Relaxed crystal structures

MnF3 (C2/c), relaxed in r2SCAN+rVV10:
{"group": "I2/c", "cell": {"a": 5.293, "b": 5.123, "c": 7.313, "beta": 95.12}, "sites": [["Mn", "4a", 0, 0, 0], ["F", "4e", 0, 0.1093, 0.25], ["F", "8f", 0.2038, 0.3145, -0.0565]]}

Mn3F8 (C2/m), relaxed in r2SCAN+rVV10:
{"group": "C2/m", "cell": {"a": 11.155, "b": 6.271, "c": 5.478, "beta": 132.84}, "sites": [["Mn", "2b", 0, 0.5, 0], ["Mn", "4e", 0.25, 0.25, 0], ["F", "4i", 0.2425, 0, -0.2698], ["F", "4i", 0.2812, 0, 0.2461], ["F", "8j", 0.4645, 0.2446, 0.2057]]}

Mn2F7 (P-1), relaxed in r2SCAN+rVV10:
{"group": "P-1", "cell": {"a": 5.277, "b": 4.945, "c": 8.455, "alpha": 72.38, "beta": 91.16, "gamma": 90.14}, "sites": [["Mn", "2i", -0.2281, -0.1443, -0.2216], ["Mn", "2i", 0.2719, 0.3654, -0.2229], ["F", "2i", -0.0437, 0.1832, -0.2677], ["F", "2i", -0.412, -0.4757, -0.1558], ["F", "2i", -0.5231, 0.0607, -0.2662], ["F", "2i", 0.0668, -0.3504, -0.158], ["F", "2i", -0.2505, -0.1288, 0.0005], ["F", "2i", -0.2105, -0.1624, -0.419], ["F", "2i", 0.288, 0.5795, -0.4227]]}

Mn3Cl8 (C2/m), relaxed in r2SCAN+rVV10:
{"group": "C2/m", "cell": {"a": 12.238, "b": 7.131, "c": 7.169, "beta": 126.72}, "sites": [["Mn", "2b", 0, 0.5, 0], ["Mn", "4e", 0.25, 0.25, 0], ["Cl", "4i", 0.2472, 0, -0.2649], ["Cl", "4i", 0.2529, 0, 0.2187], ["Cl", "8j", 0.4803, 0.2483, 0.2268]]}

Mn2F7 (P21/m), relaxed in r2SCAN+rVV10:
{"group": "P2_1/m", "cell": {"a": 5.356, "b": 7.18, "c": 6.254, "beta": 103.91}, "sites": [["Mn", "2a", 0, 0, 0], ["Mn", "2e", 0.5757, 0.25, 0.2225], ["F", "4f", 0.3366, 0.073, 0.2221], ["F", "4f", -0.1682, 0.0648, 0.2147], ["F", "2e", -0.0115, 0.25, -0.0944], ["F", "2e", 0.678, 0.25, 0.5073], ["F", "2e", 0.4992, 0.25, -0.0667]]}

Mn4F13 (P1), relaxed in r2SCAN+rVV10:
{"group": "P1", "cell": {"a": 5.303, "b": 4.928, "c": 8.591, "alpha": 70.5, "beta": 90.31, "gamma": 90.34}, "sites": [["Mn", "1a", -0.2281, -0.1443, -0.2244], ["Mn", "1a", 0.2713, 0.3684, -0.2308], ["Mn", "1a", 0.2147, 0.1282, 0.2119], ["Mn", "1a", -0.2884, -0.3737, 0.2212], ["F", "1a", -0.0392, 0.1866, -0.279], ["F", "1a", -0.4203, -0.4753, -0.1577], ["F", "1a", -0.5161, 0.0708, -0.278], ["F", "1a", 0.0597, -0.3601, -0.1582], ["F", "1a", -0.2565, -0.1346, -0.0043], ["F", "1a", -0.2004, -0.1623, -0.419], ["F", "1a", 0.2893, 0.605, -0.4301], ["F", "1a", 0.0289, -0.2071, 0.2729], ["F", "1a", 0.3912, 0.4716, 0.1639], ["F", "1a", 0.5132, -0.0683, 0.2674], ["F", "1a", -0.0823, 0.3333, 0.1688], ["F", "1a", 0.2472, 0.1124, -0.02], ["F", "1a", -0.3129, -0.596, 0.422]]}

Mn4F13 (P1), relaxed in r2SCAN+rVV10:
{"group": "P1", "cell": {"a": 5.326, "b": 4.972, "c": 8, "alpha": 99, "beta": 72.1, "gamma": 90.9}, "sites": [["Mn", "1a", -0.1221, -0.3192, -0.2271], ["Mn", "1a", 0.3702, 0.1967, -0.2089], ["Mn", "1a", 0.0984, 0.3191, 0.2751], ["Mn", "1a", -0.3944, -0.1936, 0.2566], ["F", "1a", 0.1044, -0.0002, -0.2686], ["F", "1a", -0.3692, -0.6067, -0.1418], ["F", "1a", -0.414, -0.1086, -0.2536], ["F", "1a", 0.1507, -0.4964, -0.1532], ["F", "1a", -0.2466, -0.1418, 0.0184], ["F", "1a", -0.0146, -0.4898, -0.4644], ["F", "1a", 0.5053, 0.2745, -0.4192], ["F", "1a", -0.1118, 0.0205, 0.3197], ["F", "1a", 0.3186, 0.6007, 0.1988], ["F", "1a", 0.3777, 0.1338, 0.3015], ["F", "1a", -0.1641, 0.4834, 0.213], ["F", "1a", 0.2268, 0.1272, 0.021], ["F", "1a", -0.5292, -0.2578, 0.4691]]}

Mn2F7 (C2), relaxed in r2SCAN+rVV10:
{"group": "C2", "cell": {"a": 16.11, "b": 4.948, "c": 5.276, "beta": 91.19}, "sites": [["Mn", "4c", -0.1108, -0.259, 0.0219], ["Mn", "4c", -0.1117, 0.2499, 0.5216], ["F", "4c", -0.1339, 0.0445, 0.2059], ["F", "4c", -0.0783, -0.5558, -0.1623], ["F", "4c", -0.1331, -0.0766, -0.2731], ["F", "4c", -0.0789, -0.4322, 0.3173], ["F", "2a", 0, -0.1266, 0], ["F", "2b", 0, 0.1317, 0.5], ["F", "4c", -0.2095, -0.3791, 0.0395], ["F", "4c", -0.2116, 0.3602, 0.5378]]}

Mn4F15 (C2), relaxed in r2SCAN+rVV10:
{"group": "C2", "cell": {"a": 8.363, "b": 4.818, "c": 11.799, "beta": 110.33}, "sites": [["Mn", "4c", 0.2215, 0.5057, 0.1041], ["Mn", "4c", 0.1576, 0, 0.3111], ["F", "2a", 0, 0.6154, 0], ["F", "4c", 0.3115, 0.6873, -0.0001], ["F", "4c", 0.4394, 0.3709, 0.1928], ["F", "4c", 0.119, 0.32, 0.193], ["F", "4c", 0.2491, 0.8234, 0.1924], ["F", "4c", 0.3538, 0.1329, 0.3869], ["F", "4c", 0.1817, -0.3066, 0.3855], ["F", "4c", 0.0489, 0.1723, 0.3867]]}

Mn4F15 (C2), relaxed in PBE+U:
{"group": "C2", "cell": {"a": 9.029, "b": 5.172, "c": 12.791, "beta": 112.43}, "sites": [["Mn", "4c", 0.2238, 0.5057, 0.0968], ["Mn", "4c", 0.1625, -0.0022, 0.2919], ["F", "2a", 0, 0.5781, 0], ["F", "4c", 0.293, 0.701, -0.0032], ["F", "4c", 0.4466, 0.4119, 0.1795], ["F", "4c", 0.1465, 0.3081, 0.1842], ["F", "4c", 0.2363, 0.8028, 0.1797], ["F", "4c", 0.3596, 0.0835, 0.3659], ["F", "4c", 0.1663, -0.2871, 0.3622], ["F", "4c", 0.0792, 0.1905, 0.3646]]}
